Relaxed surfaces of La3Pt4Zn4Ba2C12K3 (P3m1)

Miller indices refer to the conventional cell with roughly a = 4.3 Å, c = 34.8 Å. A slab's termination, or an adsorbate's site, needn't be the most stable one. Unless it was free, the lattice is the bulk crystal's, which may come from another functional.

A (0001) slab (2 Ba, 12 C, 3 K, 3 La, 4 Pt and 4 Zn atoms), relaxed in r2SCAN+rVV10 with the first 14 atoms held:
28
Lattice="4.343 0 0 -2.1715 3.7612 0 0 0 48.3179" pbc="T T F"
K 0 2.507 14.624
Ba 0 0 18.759
Zn 2.172 1.254 20.909
Pt 0 2.507 20.995
La 0 0 22.916
Pt 2.172 1.254 24.911
Zn 0 2.507 24.918
La 0 0 26.914
Zn 2.172 1.254 28.904
Pt 0 2.507 28.923
La 0 0 30.906
Pt 2.172 1.254 32.768
Zn 0 2.507 32.964
Ba 0 0 35.175
C 1.448 0 7.841
C 2.895 0 7.841
C -0.724 1.254 7.841
C 0.724 1.254 7.841
C -1.448 2.507 7.841
C 1.448 2.507 7.841
K 2.172 1.254 10.599
C 1.447 0 37.854
C 2.896 0 37.854
C -0.724 1.253 37.854
C 0.724 1.253 37.854
C -1.448 2.508 37.854
C 1.448 2.508 37.854
K 0 2.507 40.527

A (0001) slab (2 Ba, 12 C, 3 K, 3 La, 4 Pt and 4 Zn atoms), relaxed in r2SCAN+rVV10 with the first 19 atoms held:
28
Lattice="4.343 0 0 -2.1715 3.7612 0 0 0 46.8945" pbc="T T F"
Zn 2.172 1.254 14.186
Pt 0 2.507 14.271
La 0 0 16.193
Pt 2.172 1.254 18.187
Zn 0 2.507 18.195
La 0 0 20.19
Zn 2.172 1.254 22.181
Pt 0 2.507 22.199
La 0 0 24.183
Pt 2.172 1.254 26.044
Zn 0 2.507 26.24
Ba 0 0 28.452
C 1.447 0 31.121
C 2.896 0 31.121
C -0.724 1.253 31.121
C 0.724 1.253 31.121
C -1.448 2.508 31.121
C 1.448 2.508 31.121
K 0 2.507 33.694
K 0 2.507 8.056
Ba 0 0 12.031
C 1.448 0 36.303
C 2.895 0 36.303
C -0.724 1.254 36.303
C 0.724 1.254 36.303
C -1.448 2.507 36.303
C 1.448 2.507 36.303
K 2.172 1.254 39.009

A (0 1 -1 10) slab (8 Ba, 48 C, 12 K, 12 La, 16 Pt and 16 Zn atoms), relaxed in r2SCAN+rVV10 with the first 45 atoms held:
112
Lattice="4.343 0 0 0 51.4597 0 0 0 25.8979" pbc="T T F"
Pt 0 51.078 10.998
K 0 30.322 11.181
La 0 2.804 11.259
C 1.447 13.037 11.322
C 2.896 13.037 11.322
Zn 2.172 45.595 11.358
Pt 0 5.907 11.61
La 2.172 48.79 11.611
Pt 0 40.169 11.659
C 0.724 21.152 11.817
C 3.619 21.152 11.817
Zn 2.172 0.521 11.867
La 0 43.313 11.965
C 0.724 13.954 12.178
C 3.619 13.954 12.178
Pt 0 46.507 12.219
K 0 25.742 12.413
Ba 2.172 37.726 12.437
Zn 2.172 41.027 12.576
C 1.448 22.068 12.673
C 2.895 22.068 12.673
K 0 18.459 12.864
C 1.448 14.87 13.034
C 2.895 14.87 13.034
Zn 0 7.874 13.178
Ba 0 11.216 13.273
C 0.724 22.985 13.528
C 3.619 22.985 13.528
Pt 2.172 2.367 13.565
K 2.172 33.071 13.748
La 2.172 5.553 13.826
C 0.724 15.786 13.889
C 3.619 15.786 13.889
Zn 0 48.344 13.925
La 0 0.079 14.178
Pt 2.172 8.656 14.177
Pt 2.172 42.918 14.226
Zn 0 3.27 14.434
C 1.448 23.901 14.384
C 2.895 23.901 14.384
La 2.172 46.062 14.532
C 1.448 16.703 14.745
C 2.895 16.703 14.745
Pt 2.172 49.256 14.786
K 2.172 28.491 14.98
Ba 0 6.771 7.911
Zn 0 2.649 7.978
C 1.468 9.109 8.298
C 2.875 9.109 8.298
K 2.172 27.078 8.529
Zn 0 42.744 8.719
La 2.172 0.123 8.841
C 0.735 10.21 8.869
C 3.608 10.21 8.869
K 2.172 14.635 8.897
Pt 2.172 48.026 8.857
Pt 2.172 3.035 9.116
C 0.659 17.126 9.085
C 3.684 17.126 9.085
La 0 45.977 9.11
Zn 0 49.232 9.152
Ba 0 35.022 9.366
Pt 2.172 37.203 9.458
La 2.172 40.52 9.482
C 1.445 11.208 9.621
C 2.898 11.208 9.621
C 1.451 18.185 9.608
C 2.892 18.185 9.608
K 2.172 22.73 9.588
Pt 2.172 43.635 9.707
Zn 0 38.288 9.888
C 0.723 19.247 10.233
C 3.62 19.247 10.233
Zn 2.172 5.176 10.44
C 0.72 12.151 10.449
C 3.623 12.151 10.449
Ba 2.172 8.441 10.92
C 1.453 20.224 11.006
C 2.89 20.224 11.006
Ba 0 40.622 15.071
C 0.721 24.78 15.249
C 3.622 24.78 15.249
Zn 0 43.84 15.245
C 0.722 17.667 15.533
C 3.621 17.667 15.533
Zn 2.172 10.699 15.824
Pt 0 5.261 16.073
Ba 2.172 14.067 16.078
C 1.45 25.69 16.093
C 2.893 25.69 16.093
La 0 8.392 16.243
Pt 0 11.8 16.206
C 1.452 18.719 16.172
C 2.891 18.719 16.172
K 0 36.15 16.63
Zn 2.172 51.197 16.583
La 2.172 2.951 16.683
C 0.658 19.772 16.706
C 3.685 19.772 16.706
K 2.172 22.241 16.815
Pt 0 45.91 16.787
Pt 0 0.914 16.92
C 0.723 26.644 16.891
C 3.62 26.644 16.891
Zn 2.172 6.177 17.044
La 0 48.979 17.009
C 1.493 27.56 17.697
C 2.85 27.56 17.697
Zn 2.172 46.9 17.74
Ba 2.172 43.708 17.769
K 0 30.049 18.121
K 0 26.415 19.772

A (10-10) slab (6 Ba, 36 C, 9 K, 9 La, 12 Pt and 12 Zn atoms), relaxed in r2SCAN+rVV10 with the first 28 atoms held:
84
Lattice="4.343 0 0 0 35.1209 0 0 0 28.3375" pbc="T T F"
Zn 2.172 2.107 12.915
Pt 2.172 5.97 12.915
C 0.724 11.047 12.915
C 3.619 11.047 12.915
C 0.724 16.223 12.915
C 3.619 16.223 12.915
K 2.172 18.921 12.915
Zn 2.172 29.233 12.915
Pt 2.172 33.234 12.915
La 0 0.116 14.169
La 0 4.109 14.169
Ba 0 8.378 14.169
C 1.447 11.047 14.168
C 2.896 11.047 14.168
C 1.448 16.223 14.168
C 2.895 16.223 14.168
Ba 0 27.082 14.169
La 0 31.24 14.169
Pt 2.172 2.126 15.422
Zn 2.172 6.166 15.422
C 0.724 11.047 15.422
C 3.619 11.047 15.422
K 2.172 13.62 15.422
C 0.724 16.223 15.422
C 3.619 16.223 15.422
K 2.172 22.947 15.422
Pt 2.172 29.318 15.422
Zn 2.172 33.242 15.422
Zn 2.172 5.749 7.757
Zn 2.172 33.301 7.84
Pt 0 5.75 9.107
Pt 0 33.339 9.156
K 0 13.239 9.461
Ba 2.172 8.366 9.834
Ba 2.172 27.54 10.109
La 2.172 0.139 10.379
La 2.172 31.409 10.444
La 2.172 4.143 10.472
C 0.68 10.618 10.503
C 3.663 10.618 10.503
C 0.651 15.824 10.541
C 3.692 15.824 10.541
K 0 23.322 11.345
Pt 0 2.056 11.59
Zn 0 6.239 11.569
Pt 0 29.429 11.554
Zn 0 33.334 11.646
C 1.451 10.914 11.68
C 2.892 10.914 11.68
C 1.459 16.075 11.693
C 2.884 16.075 11.693
C 1.456 16.148 16.65
C 2.887 16.148 16.65
Zn 0 2.071 16.688
Pt 0 5.893 16.744
C 1.453 10.969 16.652
C 2.89 10.969 16.652
Zn 0 29.321 16.758
Pt 0 33.334 16.764
La 2.172 4.03 17.863
C 0.719 10.915 17.882
C 3.624 10.915 17.882
C 0.722 15.973 17.878
C 3.621 15.973 17.878
La 2.172 31.357 17.937
La 2.172 0.163 17.951
Ba 2.172 27.383 18.325
Ba 2.172 8.041 18.609
K 0 18.632 18.911
C 1.455 10.711 19.12
C 2.888 10.711 19.12
C 1.452 15.874 19.112
C 2.891 15.874 19.112
Pt 0 2.108 19.172
Pt 0 29.642 19.267
K 0 22.991 19.638
C 0.66 10.061 20.127
C 3.683 10.061 20.127
K 0 13.016 20.233
C 0.674 15.875 20.33
C 3.669 15.875 20.33
Zn 2.172 2.146 20.482
Zn 2.172 29.719 20.632
K 2.172 17.02 22.417

A (10-10) slab (10 Ba, 60 C, 15 K, 15 La, 20 Pt and 20 Zn atoms), relaxed in r2SCAN+rVV10 with the first 28 atoms held:
140
Lattice="4.343 0 0 0 35.1209 0 0 0 35.8598" pbc="T T F"
Zn 0 2.107 16.676
Pt 0 5.97 16.676
C 1.448 11.047 16.676
C 2.895 11.047 16.676
C 1.448 16.223 16.676
C 2.895 16.223 16.676
K 0 18.921 16.676
Zn 0 29.233 16.676
Pt 0 33.234 16.676
La 2.172 0.116 17.93
La 2.172 4.109 17.93
Ba 2.172 8.378 17.93
C 0.724 11.047 17.93
C 3.619 11.047 17.93
C 0.724 16.223 17.93
C 3.619 16.223 17.93
Ba 2.172 27.082 17.93
La 2.172 31.24 17.93
Pt 0 2.126 19.183
Zn 0 6.166 19.183
C 1.448 11.047 19.183
C 2.895 11.047 19.183
K 0 13.62 19.183
C 1.448 16.223 19.183
C 2.895 16.223 19.183
K 0 22.947 19.183
Pt 0 29.318 19.183
Zn 0 33.242 19.183
Zn 2.172 5.705 7.609
Zn 2.172 33.364 7.677
Pt 0 5.69 8.95
Pt 0 33.391 9.014
K 0 12.962 9.281
Ba 2.172 8.254 9.754
Ba 2.172 27.653 9.921
La 2.172 0.176 10.231
La 2.172 4.057 10.32
La 2.172 31.493 10.27
C 0.679 10.469 10.535
C 3.664 10.469 10.535
C 0.654 15.373 10.651
C 3.689 15.373 10.651
K 0 23.325 11.051
Zn 0 6.122 11.416
Pt 0 29.541 11.36
Pt 0 2.027 11.453
Zn 0 33.396 11.526
C 1.45 10.719 11.725
C 2.893 10.719 11.725
C 1.456 15.685 11.787
C 2.887 15.685 11.787
K 2.172 18.586 12.091
Zn 2.172 29.417 12.715
Zn 2.172 2.02 12.787
Pt 2.172 5.85 12.758
Pt 2.172 33.311 12.816
C 0.721 10.873 12.956
C 3.622 10.873 12.956
C 0.721 15.972 12.987
C 3.622 15.972 12.987
Ba 0 27.243 13.923
La 0 4.031 14.031
Ba 0 8.189 14.018
La 0 0.102 14.115
La 0 31.303 14.073
C 1.451 10.897 14.2
C 2.892 10.897 14.2
C 1.453 16.193 14.21
C 2.89 16.193 14.21
K 2.172 13.55 14.976
K 2.172 22.907 15.053
Pt 2.172 2.09 15.342
Zn 2.172 6.046 15.346
Pt 2.172 29.358 15.304
C 0.718 10.968 15.437
C 3.625 10.968 15.437
C 0.717 16.222 15.441
C 3.626 16.222 15.441
Zn 2.172 33.23 15.372
C 0.72 11 20.419
C 3.623 11 20.419
C 0.719 16.204 20.419
C 3.624 16.204 20.419
Zn 2.172 2.148 20.489
Zn 2.172 29.321 20.534
Pt 2.172 33.261 20.518
Pt 2.172 5.98 20.565
K 2.172 18.949 21.015
C 1.452 16.126 21.65
C 2.891 16.126 21.65
La 0 0.159 21.747
C 1.451 10.995 21.655
C 2.892 10.995 21.655
La 0 4.128 21.799
La 0 31.326 21.821
Ba 0 8.276 21.897
Ba 0 27.239 21.937
C 0.721 10.977 22.896
C 3.622 10.977 22.896
C 0.719 16.107 22.888
C 3.624 16.107 22.888
Pt 2.172 2.107 23.036
K 2.172 13.493 23.137
Pt 2.172 29.498 23.121
Zn 2.172 33.364 23.071
Zn 2.172 6.121 23.173
K 2.172 22.998 23.556
C 1.451 10.884 24.126
C 2.892 10.884 24.126
C 1.451 16.068 24.117
C 2.892 16.068 24.117
Zn 0 2.083 24.318
Pt 0 33.405 24.417
Pt 0 5.884 24.467
Zn 0 29.395 24.474
C 0.719 10.883 25.363
C 3.624 10.883 25.363
C 0.722 15.932 25.351
C 3.621 15.932 25.351
La 2.172 0.188 25.601
La 2.172 4.021 25.563
La 2.172 31.446 25.579
Ba 2.172 27.48 26.118
K 0 18.659 26.168
Ba 2.172 8.05 26.266
C 1.456 10.753 26.608
C 2.887 10.753 26.608
C 1.45 15.906 26.592
C 2.893 15.906 26.592
Pt 0 2.121 26.821
Pt 0 29.746 26.978
C 0.657 10.2 27.67
C 3.686 10.2 27.67
K 0 13.133 27.667
K 0 22.865 27.724
C 0.674 16.001 27.799
C 3.669 16.001 27.799
Zn 2.172 2.136 28.153
Zn 2.172 29.885 28.337
K 2.172 17.348 29.776

A (10-18) slab (8 Ba, 48 C, 12 K, 12 La, 16 Pt and 16 Zn atoms), relaxed in r2SCAN+rVV10 with the first 46 atoms held:
112
Lattice="4.343 0 0 0 46.2476 0 0 0 26.8391" pbc="T T F"
Zn 0 31.769 11.356
La 0 39.58 11.443
Ba 2.172 45.268 11.364
K 0 12.737 11.559
C 1.448 9.057 11.708
C 2.895 9.057 11.708
Pt 2.172 26.343 11.659
La 2.172 34.1 11.702
Pt 2.172 41.809 11.702
La 0 28.618 11.957
Zn 0 36.428 12.045
C 1.448 1.863 12.149
C 2.895 1.863 12.149
Ba 2.172 23.013 12.109
Pt 2.172 30.948 12.303
Zn 0 25.462 12.556
C 0.724 8.242 12.661
C 3.619 8.242 12.661
K 2.172 4.634 12.871
C 0.724 1.048 13.101
C 3.619 1.048 13.101
K 2.172 16.61 13.227
C 1.448 7.426 13.613
C 2.895 7.426 13.613
Zn 2.172 40.326 13.734
Pt 0 34.811 13.961
C 1.448 0.232 14.053
C 2.895 0.232 14.053
Zn 2.172 29.322 14.212
Ba 0 42.821 14.221
La 2.172 37.133 14.299
K 2.172 10.29 14.415
Pt 0 23.896 14.515
C 0.724 6.61 14.565
C 3.619 6.61 14.565
La 0 31.653 14.558
Pt 0 39.362 14.559
La 2.172 26.171 14.814
Zn 2.172 33.981 14.901
Ba 0 20.566 14.965
C 0.724 45.664 15.005
C 3.619 45.664 15.005
Pt 0 28.501 15.159
Zn 2.172 23.015 15.412
C 1.448 5.795 15.517
C 2.895 5.795 15.517
K 2.172 15.231 7.946
Zn 2.172 45.436 8.055
C 1.514 12.538 8.336
C 2.829 12.538 8.336
Ba 0 1.756 8.42
Zn 2.172 34.375 8.435
K 0 7.843 8.587
Pt 0 40.181 8.645
La 2.172 42.222 8.559
C 1.513 5.365 8.707
C 2.83 5.365 8.707
La 0 36.645 8.902
Pt 0 44.465 8.905
C 0.718 11.552 8.977
C 3.625 11.552 8.977
Zn 2.172 39.004 8.984
Pt 0 29.2 9.129
La 2.172 31.238 9.113
Ba 0 25.729 9.196
C 0.713 4.47 9.491
C 3.63 4.47 9.491
Pt 0 33.568 9.508
Zn 2.172 28.083 9.67
C 1.448 10.66 9.835
C 2.895 10.66 9.835
K 0 19.341 9.974
C 1.45 3.534 10.312
C 2.893 3.534 10.312
C 0.721 9.847 10.772
C 3.622 9.847 10.772
Zn 0 42.729 10.76
Pt 2.172 37.252 10.899
C 0.72 2.676 11.217
C 3.623 2.676 11.217
K 0 2.265 15.521
C 1.452 44.89 15.966
C 2.891 44.89 15.966
C 0.723 4.963 16.437
C 3.62 4.963 16.437
K 0 14.021 16.439
Zn 0 37.703 16.568
Pt 2.172 32.183 16.764
C 0.721 44.089 16.914
C 3.622 44.089 16.914
La 0 34.531 17.14
Pt 2.172 36.544 17.117
Zn 0 26.85 17.189
C 1.451 4.08 17.324
C 2.892 4.08 17.324
Pt 2.172 21.344 17.319
La 2.172 29.145 17.299
Ba 2.172 40.104 17.466
La 0 23.659 17.635
Pt 2.172 25.72 17.636
C 1.454 43.198 17.783
C 2.889 43.198 17.783
Zn 0 31.395 17.853
C 0.674 3.115 18.069
C 3.669 3.115 18.069
Ba 2.172 18.162 18.065
Zn 0 20.551 18.352
K 2.172 0.543 18.494
C 0.665 42.218 18.468
C 3.678 42.218 18.468
K 2.172 10.066 18.896
K 0 5.691 19.34

A (10-12) slab (6 Ba, 36 C, 9 K, 9 La, 12 Pt and 12 Zn atoms), relaxed in r2SCAN+rVV10 with the first 30 atoms held:
84
Lattice="4.343 0 0 0 35.9174 0 0 0 26.3808" pbc="T T F"
Zn 2.172 28.847 11.125
Pt 0 1.028 11.578
Ba 2.172 7.404 11.661
Ba 0 26.481 11.901
Pt 2.172 32.76 11.963
C 1.448 15.338 12.079
C 2.895 15.338 12.079
C 0.724 10.014 12.22
C 3.619 10.014 12.22
K 2.172 22.175 12.261
Zn 0 4.979 12.424
K 0 17.976 12.643
Zn 2.172 0.747 12.8
La 0 30.547 12.772
C 0.724 15.076 13.304
C 3.619 15.076 13.304
C 1.448 9.752 13.446
C 2.895 9.752 13.446
Pt 2.172 4.525 13.609
Pt 2.172 28.405 13.595
La 0 34.455 13.609
K 0 12.268 13.985
La 0 2.442 14.445
Zn 2.172 32.242 14.417
C 1.448 14.813 14.53
C 2.895 14.813 14.53
C 0.724 9.489 14.672
C 3.619 9.489 14.672
Zn 0 28.059 14.803
Pt 2.172 0.24 15.255
Ba 0 7.928 7.58
K 2.172 17.584 7.616
Ba 2.172 27.857 8.053
Pt 2.172 2.695 8.215
K 2.172 12.813 8.223
K 0 23.277 8.307
C 0.663 15.362 8.407
C 3.68 15.362 8.407
Pt 0 33.716 8.435
Zn 2.172 5.235 8.56
C 1.481 9.922 8.554
C 2.862 9.922 8.554
Zn 0 1.8 8.948
La 2.172 31.632 9.143
C 1.456 15.431 9.615
C 2.887 15.431 9.615
C 0.725 10.214 9.749
C 3.618 10.214 9.749
La 2.172 35.429 9.716
Pt 0 29.413 9.841
Pt 0 5.426 9.95
C 0.719 15.429 10.847
C 3.624 15.429 10.847
Zn 0 33.213 10.818
La 2.172 3.255 10.884
C 1.451 10.224 10.997
C 2.892 10.224 10.997
C 0.721 14.483 15.722
C 3.622 14.483 15.722
C 1.454 9.33 15.895
C 2.889 9.33 15.895
Pt 0 32.085 15.876
Ba 0 6.524 16.02
Zn 2.172 4.077 16.128
La 2.172 29.846 16.18
K 0 21.112 16.344
Ba 2.172 26.03 16.482
Zn 0 35.644 16.593
C 1.454 14.065 16.882
C 2.889 14.065 16.882
C 0.713 9.038 17.109
C 3.63 9.038 17.109
Pt 0 3.324 17.181
La 2.172 33.457 17.316
Pt 0 28.241 17.478
La 2.172 1.521 17.902
C 0.668 13.715 18.049
C 3.675 13.715 18.049
C 1.52 8.389 18.096
C 2.823 8.389 18.096
Zn 0 30.749 18.258
K 2.172 11.299 18.573
Zn 2.172 28.674 18.883
K 2.172 15.744 19.207

A (01-11) slab (6 Ba, 36 C, 9 K, 9 La, 12 Pt and 12 Zn atoms), relaxed in r2SCAN+rVV10 with the first 32 atoms held:
84
Lattice="4.343 0 0 -2.1715 35.3217 0 0 0 26.8806" pbc="T T F"
Zn 2.172 29.734 11.501
C 1.448 16.665 11.64
C 2.895 16.665 11.64
La 2.172 4.486 11.683
K 0 14.077 11.917
La 2.172 0.516 12.108
C 1.448 11.518 12.191
C 2.895 11.518 12.191
La 0 31.863 12.534
K 2.172 19.48 12.599
Zn 0 6.665 12.711
C -0.724 16.799 12.887
C 0.724 16.799 12.887
Ba 0 27.729 12.977
Pt 0 2.647 13.141
C 0.724 11.652 13.438
C 3.619 11.652 13.438
Zn 2.172 33.987 13.567
Pt 2.172 6.604 13.978
Pt 2.172 30.086 13.985
C 1.448 16.932 14.133
C 2.895 16.932 14.133
Zn 2.172 2.762 14.39
C 1.447 11.785 14.684
C 2.896 11.785 14.684
K 2.172 23.751 14.664
Pt 0 34.113 14.815
Ba 0 9.131 14.968
Zn 0 30.135 15.241
La 0 4.886 15.423
C -0.724 17.066 15.38
C 0.724 17.066 15.38
K 2.172 13.482 7.189
La 0 3.931 8.013
C -0.657 15.86 8.058
C 0.657 15.86 8.058
K 0 18.691 8.298
La 0 0.247 8.433
C -0.652 11.364 8.531
C 0.652 11.364 8.531
Zn 2.172 6.027 8.823
Ba 2.172 27.712 8.93
La 2.172 31.608 8.977
Pt 2.172 2.216 9.171
C 1.46 16.18 9.212
C 2.883 16.18 9.212
Zn 0 33.699 9.634
C 1.462 11.409 9.715
C 2.881 11.409 9.715
Pt 0 29.81 10.105
Pt 0 6.017 10.163
C -0.717 16.474 10.412
C 0.717 16.474 10.412
K 0 23.358 10.379
Zn 0 2.365 10.631
Ba 2.172 8.668 10.733
C 0.717 11.413 10.955
C 3.626 11.413 10.955
Pt 2.172 33.795 10.98
C -0.72 11.821 15.921
C 0.72 11.821 15.921
La 0 1.075 16.167
La 2.172 32.347 16.156
Zn 2.172 6.952 16.536
C 1.46 16.965 16.61
C 2.883 16.965 16.61
Pt 2.172 3.248 16.889
C 1.447 11.638 17.154
C 2.896 11.638 17.154
K 0 19.55 17.299
Ba 2.172 28.607 17.348
Zn 0 34.364 17.412
Pt 0 6.686 17.7
Pt 0 30.885 17.721
C -0.656 16.72 17.782
C 0.656 16.72 17.782
Zn 0 4.151 18.282
C -0.688 11.254 18.324
C 0.688 11.254 18.324
Pt 2.172 34.061 18.436
K 2.172 14.237 18.489
K 0 24.229 18.583
Ba 2.172 9.123 19.09
Zn 2.172 31.601 19.079

A (01-13) slab (6 Ba, 36 C, 9 K, 9 La, 12 Pt and 12 Zn atoms), relaxed in r2SCAN+rVV10 with the first 34 atoms held:
84
Lattice="4.343 0 0 -2.1715 36.8889 0 0 0 26.4079" pbc="T T F"
C 1.448 15.446 11.221
C 2.895 15.446 11.221
La 2.172 2.761 11.346
Ba 2.172 26.935 11.481
C 0.724 10.134 11.611
C 3.619 10.134 11.611
Zn 0 5.103 11.91
Pt 0 29.447 11.991
Pt 2.172 33.559 11.986
C -0.724 15.829 12.415
C 0.724 15.829 12.415
La 0 35.849 12.567
C 1.447 10.517 12.805
C 2.896 10.517 12.805
K 0 18.781 12.784
Pt 0 1.257 13.146
Pt 2.172 5.301 13.164
K 2.172 13.351 13.211
Zn 2.172 29.749 13.21
Ba 0 7.976 13.621
C 1.448 16.213 13.609
C 2.895 16.213 13.609
La 0 32.043 13.79
K 0 23.381 13.939
C 0.724 10.901 13.998
C 3.619 10.901 13.998
Zn 2.172 1.622 14.346
Zn 2.172 34.333 14.371
C -0.724 16.596 14.802
C 0.724 16.596 14.802
La 0 3.912 14.927
Ba 0 28.085 15.062
C 1.448 11.284 15.192
C 2.895 11.284 15.192
Ba 0 26.258 7.403
Zn 2.172 1.75 8.466
Pt 0 32.328 8.532
Ba 2.172 5.415 8.619
C 1.505 8.104 8.601
C 2.838 8.104 8.601
Pt 2.172 28.004 8.633
K 0 11.813 8.653
K 2.172 17.079 8.664
La 2.172 34.522 8.842
C 1.51 14.241 9.101
C 2.833 14.241 9.101
Pt 0 2.983 9.37
C 0.721 8.913 9.465
C 3.622 8.913 9.465
Zn 0 28.72 9.547
K 2.172 22.141 9.694
Pt 0 36.387 9.667
C -0.711 14.886 10.118
C 0.711 14.886 10.118
La 2.172 30.942 10.094
Zn 0 0.554 10.488
C 1.447 9.582 10.506
C 2.896 9.582 10.506
Zn 0 33.328 10.769
Zn 2.172 6.335 15.503
Pt 2.172 30.844 15.562
Pt 0 34.815 15.844
La 0 0.127 15.935
C 1.453 16.795 16.021
C 2.89 16.795 16.021
C 0.713 11.664 16.373
C 3.63 11.664 16.373
Pt 2.172 2.131 16.931
Pt 0 6.349 16.863
Zn 0 31.094 16.857
C -0.712 16.879 17.252
C 0.712 16.879 17.252
La 2.172 33.492 17.315
Ba 2.172 9.132 17.538
C 1.508 12.009 17.523
C 2.835 12.009 17.523
K 2.172 19.546 17.514
K 2.172 24.434 17.694
Zn 0 36.496 18.014
Zn 0 2.232 18.227
La 2.172 4.788 18.193
C 1.518 16.842 18.443
C 2.825 16.842 18.443
K 0 14.264 18.768

A (01-13) slab (6 Ba, 36 C, 9 K, 9 La, 12 Pt and 12 Zn atoms), relaxed in r2SCAN+rVV10 with the first 32 atoms held:
84
Lattice="4.343 0 0 -2.1715 36.8889 0 0 0 26.4179" pbc="T T F"
C 1.448 17.747 11.356
C 2.895 17.747 11.356
La 2.172 5.062 11.481
Ba 2.172 29.235 11.616
C -0.724 12.435 11.746
C 0.724 12.435 11.746
Zn 0 7.404 12.045
Pt 0 31.748 12.125
Pt 2.172 35.86 12.121
C -0.724 18.13 12.55
C 0.724 18.13 12.55
La 2.172 1.261 12.702
C 1.447 12.818 12.939
C 2.896 12.818 12.939
K 0 21.082 12.918
Pt 0 3.558 13.281
Pt 2.172 7.602 13.299
K 2.172 15.652 13.346
Zn 2.172 32.05 13.345
C 1.448 18.514 13.744
C 2.895 18.514 13.744
Ba 0 10.277 13.756
La 0 34.344 13.925
C -0.724 13.202 14.133
C 0.724 13.202 14.133
K 0 25.682 14.074
Zn 2.172 3.923 14.481
Zn 2.172 36.634 14.506
C -0.724 18.897 14.937
C 0.724 18.897 14.937
La 0 6.213 15.062
Ba 0 30.386 15.197
Ba 0 28.571 7.497
K 0 14.26 8.047
La 0 3.632 8.061
C 1.518 11.499 8.224
C 2.825 11.499 8.224
Zn 2.172 5.929 8.39
Pt 0 34.664 8.666
K 2.172 19.453 8.836
Pt 2.172 30.298 8.753
La 2.172 36.815 9.038
C 1.511 16.606 9.2
C 2.832 16.606 9.2
C 0.713 11.688 9.39
C 3.63 11.688 9.39
Pt 2.172 2.207 9.495
Pt 0 6.214 9.698
Ba 2.172 8.984 9.746
Zn 0 30.964 9.702
K 2.172 24.456 9.828
C -0.712 17.205 10.244
C 0.712 17.205 10.244
La 2.172 33.196 10.17
C 1.454 12.036 10.583
C 2.889 12.036 10.583
Zn 0 2.634 10.89
Zn 0 35.472 10.965
C 1.453 13.533 15.329
C 2.89 13.533 15.329
Zn 2.172 8.537 15.721
Pt 2.172 33.074 15.717
Pt 2.172 0.168 15.899
C 1.453 19.099 16.155
C 2.89 19.099 16.155
La 0 2.518 16.272
C -0.715 13.911 16.515
C 0.715 13.911 16.515
Pt 0 9.313 16.613
Pt 2.172 4.706 16.851
Zn 0 33.266 17.009
C -0.711 19.188 17.385
C 0.711 19.188 17.385
La 2.172 35.624 17.398
Ba 2.172 11.411 17.638
C 1.507 14.288 17.65
C 2.836 14.288 17.65
K 2.172 21.852 17.635
K 2.172 26.75 17.842
Zn 0 5.146 18.111
Zn 2.172 1.102 18.283
C 1.519 19.151 18.577
C 2.824 19.151 18.577
K 0 16.566 18.871

A (01-19) slab (8 Ba, 48 C, 12 K, 12 La, 16 Pt and 16 Zn atoms), relaxed in r2SCAN+rVV10 with the first 45 atoms held:
112
Lattice="4.343 0 0 -2.1715 48.7783 0 0 0 25.8821" pbc="T T F"
C 0.724 3.604 10.742
C 3.619 3.604 10.742
Zn 2.172 46.258 11.421
Pt 0 40.738 11.517
C 1.448 4.474 11.645
C 2.895 4.474 11.645
K 0 15.363 11.597
Pt 0 29.81 11.603
Zn 2.172 35.245 11.588
Ba 0 0.812 11.692
K 0 8.067 11.664
C 1.448 11.681 11.663
C 2.895 11.681 11.663
La 0 43.906 11.946
La 2.172 38.421 12.009
La 0 32.933 12.075
Ba 2.172 27.33 12.252
Zn 2.172 41.595 12.433
C 0.724 5.344 12.547
C 3.619 5.344 12.547
Pt 0 36.11 12.496
Pt 0 46.987 12.46
C 0.724 12.551 12.566
C 3.619 12.551 12.566
Zn 2.172 30.618 12.565
K 2.172 22.612 13.316
C 1.448 6.214 13.45
C 2.895 6.214 13.45
C 1.448 13.421 13.469
C 2.895 13.421 13.469
Zn 2.172 0.089 14.129
Pt 2.172 43.348 14.225
K 2.172 17.973 14.305
Pt 2.172 32.42 14.311
Zn 0 37.855 14.296
Ba 2.172 3.422 14.4
C 0.724 7.084 14.353
C 3.619 7.084 14.353
K 2.172 10.677 14.372
C 0.724 14.291 14.371
C 3.619 14.291 14.371
La 0 41.032 14.717
La 2.172 46.516 14.654
La 2.172 35.543 14.783
Ba 0 29.94 14.96
K 2.172 16.76 7.662
K 2.172 5.203 8.405
K 2.172 12.429 8.55
C 1.514 7.92 8.606
C 2.829 7.92 8.606
C 1.497 0.608 8.733
C 2.846 0.608 8.733
Zn 0 43.402 8.739
Zn 0 32.515 8.799
Ba 0 46.756 8.776
Ba 0 24.804 9.006
C 0.72 1.748 9.096
C 3.623 1.748 9.096
C 0.715 8.983 9.117
C 3.628 8.983 9.117
Pt 2.172 26.971 9.249
Pt 2.172 37.763 9.219
La 2.172 41.194 9.329
La 2.172 30.277 9.438
La 0 35.701 9.352
Zn 0 38.923 9.617
Zn 0 28.031 9.732
Pt 2.172 33.362 9.833
Pt 2.172 44.19 9.833
C 1.451 2.722 9.874
C 2.892 2.722 9.874
C 1.45 9.934 9.914
C 2.893 9.934 9.914
K 0 20.004 10.249
C 0.719 10.831 10.774
C 3.624 10.831 10.774
Pt 0 0.864 15.295
C 1.452 7.928 15.25
C 2.891 7.928 15.25
C 1.452 15.146 15.252
C 2.891 15.146 15.252
Zn 0 44.131 15.305
Zn 0 33.239 15.365
Pt 2.172 38.759 15.416
C 0.721 8.822 16.118
C 3.622 8.822 16.118
C 0.722 16.049 16.104
C 3.621 16.049 16.104
K 0 25.523 16.415
C 1.457 9.766 16.925
C 2.886 9.766 16.925
C 1.456 17.001 16.898
C 2.887 17.001 16.898
Pt 0 46.154 16.908
Zn 0 2.845 16.956
Pt 0 35.242 17
Zn 2.172 40.68 17.177
La 2.172 0.532 17.275
Pt 2.172 3.917 17.374
Ba 0 6.185 17.361
C 0.658 10.837 17.423
C 3.685 10.837 17.423
C -0.658 18.046 17.443
C 0.658 18.046 17.443
La 0 38.354 17.446
Pt 0 41.886 17.455
La 2.172 43.885 17.501
K 0 13.551 17.609
K 0 20.758 17.71
Ba 2.172 32.967 17.851
Zn 2.172 47.072 17.869
Zn 2.172 36.181 17.98
